Relaxed structures: Cd(0001) on SnO2(110) (rutile structure)

The metal film is strained to fit the substrate, and the learned potential PET-MAD placed it. DFT then relaxed the substrate's upper half and the film's two nearest planes, with the rest of the film rigid.

The interface (48 Cd, 48 O and 24 Sn atoms), relaxed in r2SCAN+rVV10:
120
Lattice="-6.7118 3.1974 0 -6.7118 -9.5923 0 0 0 31.8522" pbc="T T F"
O -10.069 -6.395 5.5
O -10.069 -3.197 5.5
O -3.357 -3.197 5.5
O -3.357 0 5.5
O -7.956 -7.994 6.657
O -12.18 -4.796 6.657
Sn -10.068 -4.796 6.673
O -7.956 -4.796 6.657
O -5.468 -4.796 6.657
Sn -3.356 -4.796 6.673
O -7.956 -1.599 6.657
O -5.468 -1.599 6.657
Sn -3.356 -1.599 6.673
O -1.244 -1.599 6.657
O -5.468 1.599 6.657
Sn -3.356 1.599 6.673
Sn -6.712 -6.395 6.886
Sn -6.712 -3.198 6.886
Sn -6.712 0 6.886
Sn 0 0 6.886
O -10.067 -6.395 8.12
O -10.067 -3.198 8.12
O -3.355 -3.198 8.12
O -3.355 0 8.12
O -6.712 -6.395 8.879
O -6.712 -3.197 8.879
O -6.712 0 8.879
O 0 0 8.879
O -8.764 -7.994 10.178
Sn -6.712 -7.994 10.178
Sn -10.068 -6.395 10.178
O -11.371 -4.796 10.178
O -8.764 -4.796 10.178
Sn -6.712 -4.796 10.178
O -4.66 -4.796 10.178
Sn -10.068 -3.197 10.178
Sn -3.356 -3.197 10.178
O -8.764 -1.599 10.178
Sn -6.712 -1.599 10.178
O -4.66 -1.599 10.178
O -2.052 -1.599 10.178
Sn -3.356 0 10.178
Sn -6.712 1.599 10.178
O -4.66 1.599 10.178
O -6.702 -6.414 11.466
O -6.709 -3.197 11.538
O -6.707 0.019 11.466
O -6.71 3.197 11.506
O -10.076 -3.213 12.237
O -3.368 -3.185 12.241
O -10.105 -6.428 12.253
O -3.329 0.03 12.253
Sn -6.708 -6.412 13.46
Sn -6.702 0.016 13.46
Sn -6.71 3.196 13.522
O -8.002 -4.876 13.587
Sn -10.057 -4.816 13.575
Sn -3.358 -4.8 13.559
Sn -6.723 -3.197 13.647
Sn -3.365 -1.585 13.57
O -8.018 -1.503 13.63
O -5.421 -1.534 13.628
Sn -10.063 -7.992 13.671
O -7.98 -7.996 13.74
O -5.41 -4.876 13.673
O -12.14 -4.791 13.73
O -1.28 -1.607 13.711
O -5.436 1.599 13.75
O -10.066 -6.363 14.891
O -9.927 -3.194 14.859
O -3.45 -3.205 14.884
O -3.339 -0.04 14.882
Cd -7.945 -3.111 16.528
Cd -5.135 -3.307 16.653
Cd -8.953 -0.35 16.91
Cd -9.604 -5.564 16.993
Cd -10.788 -2.831 17.01
Cd -3.436 -0.788 17.006
Cd -12.39 -5.189 17.444
Cd -7.352 2.008 17.358
Cd -6.822 -5.648 17.46
Cd -6.219 -0.732 17.523
Cd -8.458 -8.111 17.682
Cd -4.579 1.744 17.726
Cd -9.153 -2.076 19.495
Cd -3.685 -2.545 19.589
Cd -10.85 -4.39 20.137
Cd -6.945 -7.332 20.327
Cd -9.768 -7.064 20.343
Cd -5.184 -4.911 20.336
Cd -8.061 -4.667 20.271
Cd -1.99 -0.215 20.322
Cd -7.646 0.318 20.332
Cd -5.889 2.764 20.339
Cd -6.437 -2.312 20.377
Cd -4.776 0.064 20.4
Cd -8.492 -8.069 23.137
Cd -6.814 -5.671 23.137
Cd -9.611 -5.404 23.137
Cd -12.407 -5.138 23.137
Cd -5.136 -3.273 23.137
Cd -7.933 -3.006 23.137
Cd -10.729 -2.74 23.137
Cd -3.458 -0.875 23.137
Cd -6.255 -0.608 23.137
Cd -9.051 -0.342 23.137
Cd -4.577 1.79 23.137
Cd -7.374 2.056 23.137
Cd -7.001 -7.358 25.922
Cd -9.797 -7.092 25.922
Cd -5.323 -4.96 25.922
Cd -8.119 -4.694 25.922
Cd -10.916 -4.427 25.922
Cd -3.645 -2.562 25.922
Cd -6.441 -2.296 25.922
Cd -9.238 -2.029 25.922
Cd -1.967 -0.164 25.922
Cd -4.763 0.102 25.922
Cd -7.56 0.369 25.922
Cd -5.882 2.767 25.922

The strained film alone (48 Cd atoms), relaxed in r2SCAN+rVV10:
48
Lattice="-6.7118 3.1974 0 -6.7118 -9.5923 0 0 0 31.8522" pbc="T T F"
Cd -9.576 -5.426 17.422
Cd -12.381 -5.167 17.427
Cd -5.107 -3.297 17.419
Cd -7.9 -3.032 17.393
Cd -3.43 -0.902 17.436
Cd -9.016 -0.369 17.444
Cd -8.459 -8.098 17.475
Cd -6.783 -5.7 17.461
Cd -10.696 -2.761 17.475
Cd -6.224 -0.633 17.474
Cd -4.546 1.768 17.473
Cd -7.346 2.027 17.46
Cd -6.993 -7.387 20.316
Cd -9.789 -7.119 20.306
Cd -5.32 -4.991 20.319
Cd -8.113 -4.723 20.314
Cd -10.909 -4.461 20.3
Cd -3.633 -2.593 20.294
Cd -6.431 -2.33 20.315
Cd -9.228 -2.059 20.293
Cd -1.957 -0.19 20.313
Cd -4.752 0.077 20.319
Cd -7.546 0.341 20.331
Cd -5.873 2.74 20.307
Cd -8.492 -8.069 23.137
Cd -6.814 -5.671 23.137
Cd -9.611 -5.404 23.137
Cd -12.407 -5.138 23.137
Cd -5.136 -3.273 23.137
Cd -7.933 -3.006 23.137
Cd -10.729 -2.74 23.137
Cd -3.458 -0.875 23.137
Cd -6.255 -0.608 23.137
Cd -9.051 -0.342 23.137
Cd -4.577 1.79 23.137
Cd -7.374 2.056 23.137
Cd -7.001 -7.358 25.922
Cd -9.797 -7.092 25.922
Cd -5.323 -4.96 25.922
Cd -8.119 -4.694 25.922
Cd -10.916 -4.427 25.922
Cd -3.645 -2.562 25.922
Cd -6.441 -2.296 25.922
Cd -9.238 -2.029 25.922
Cd -1.967 -0.164 25.922
Cd -4.763 0.102 25.922
Cd -7.56 0.369 25.922
Cd -5.882 2.767 25.922

The substrate's slab alone (48 O and 24 Sn atoms), relaxed in r2SCAN+rVV10:
72
Lattice="-6.7118 3.1974 0 -6.7118 -9.5923 0 0 0 31.8522" pbc="T T F"
O -10.069 -6.395 5.5
O -10.069 -3.197 5.5
O -3.357 -3.197 5.5
O -3.357 0 5.5
O -7.956 -7.994 6.657
O -12.18 -4.796 6.657
Sn -10.068 -4.796 6.673
O -7.956 -4.796 6.657
O -5.468 -4.796 6.657
Sn -3.356 -4.796 6.673
O -7.956 -1.599 6.657
O -5.468 -1.599 6.657
Sn -3.356 -1.599 6.673
O -1.244 -1.599 6.657
O -5.468 1.599 6.657
Sn -3.356 1.599 6.673
Sn -6.712 -6.395 6.886
Sn -6.712 -3.198 6.886
Sn -6.712 0 6.886
Sn 0 0 6.886
O -10.067 -6.395 8.12
O -10.067 -3.198 8.12
O -3.355 -3.198 8.12
O -3.355 0 8.12
O -6.712 -6.395 8.879
O -6.712 -3.197 8.879
O -6.712 0 8.879
O 0 0 8.879
O -8.764 -7.994 10.178
Sn -6.712 -7.994 10.178
Sn -10.068 -6.395 10.178
O -11.371 -4.796 10.178
O -8.764 -4.796 10.178
Sn -6.712 -4.796 10.178
O -4.66 -4.796 10.178
Sn -10.068 -3.197 10.178
Sn -3.356 -3.197 10.178
O -8.764 -1.599 10.178
Sn -6.712 -1.599 10.178
O -4.66 -1.599 10.178
O -2.052 -1.599 10.178
Sn -3.356 0 10.178
Sn -6.712 1.599 10.178
O -4.66 1.599 10.178
O -6.712 -6.395 11.476
O -6.712 -3.197 11.476
O -6.712 0 11.476
O 0 0 11.476
O -10.069 -6.395 12.235
O -10.069 -3.197 12.235
O -3.357 -3.197 12.235
O -3.357 0 12.235
Sn -6.713 -6.395 13.468
Sn -6.713 -3.197 13.468
Sn -6.713 0 13.468
Sn -0.001 0 13.468
O -7.957 -7.994 13.697
O -12.181 -4.796 13.698
Sn -10.069 -4.796 13.682
O -7.957 -4.796 13.697
O -5.469 -4.796 13.698
Sn -3.357 -4.796 13.682
O -7.957 -1.599 13.697
O -5.469 -1.599 13.698
Sn -3.357 -1.599 13.682
O -1.246 -1.599 13.697
O -5.469 1.599 13.698
Sn -3.357 1.599 13.682
O -10.068 -6.395 14.854
O -10.068 -3.197 14.854
O -3.357 -3.197 14.854
O -3.357 0 14.854

The strained film alone (48 Cd atoms), relaxed in r2SCAN+rVV10:
48
Lattice="-6.7118 3.1974 0 -6.7118 -9.5923 0 0 0 31.8522" pbc="T T F"
Cd -7.964 -8.291 17.032
Cd -6.286 -5.893 17.032
Cd -9.082 -5.627 17.032
Cd -11.879 -5.36 17.032
Cd -4.608 -3.495 17.032
Cd -7.404 -3.229 17.032
Cd -10.201 -2.962 17.032
Cd -2.93 -1.097 17.032
Cd -5.727 -0.831 17.032
Cd -8.523 -0.564 17.032
Cd -4.049 1.568 17.032
Cd -6.845 1.834 17.032
Cd -6.471 -7.599 19.894
Cd -9.268 -7.332 19.894
Cd -4.793 -5.201 19.894
Cd -7.59 -4.934 19.894
Cd -10.386 -4.668 19.894
Cd -3.115 -2.803 19.894
Cd -5.912 -2.536 19.894
Cd -8.709 -2.27 19.894
Cd -1.437 -0.405 19.894
Cd -4.234 -0.138 19.894
Cd -7.031 0.128 19.894
Cd -5.353 2.526 19.894
Cd -7.977 -8.28 22.707
Cd -6.299 -5.881 22.707
Cd -9.095 -5.615 22.707
Cd -11.892 -5.348 22.707
Cd -4.621 -3.483 22.707
Cd -7.418 -3.217 22.707
Cd -10.214 -2.95 22.707
Cd -2.943 -1.085 22.707
Cd -5.74 -0.819 22.707
Cd -8.536 -0.552 22.707
Cd -4.062 1.579 22.707
Cd -6.858 1.846 22.707
Cd -6.485 -7.569 25.493
Cd -9.282 -7.303 25.493
Cd -4.807 -5.171 25.493
Cd -7.604 -4.904 25.493
Cd -10.401 -4.638 25.493
Cd -3.129 -2.773 25.493
Cd -5.926 -2.506 25.493
Cd -8.723 -2.24 25.493
Cd -1.451 -0.375 25.493
Cd -4.248 -0.108 25.493
Cd -7.045 0.158 25.493
Cd -5.367 2.556 25.493
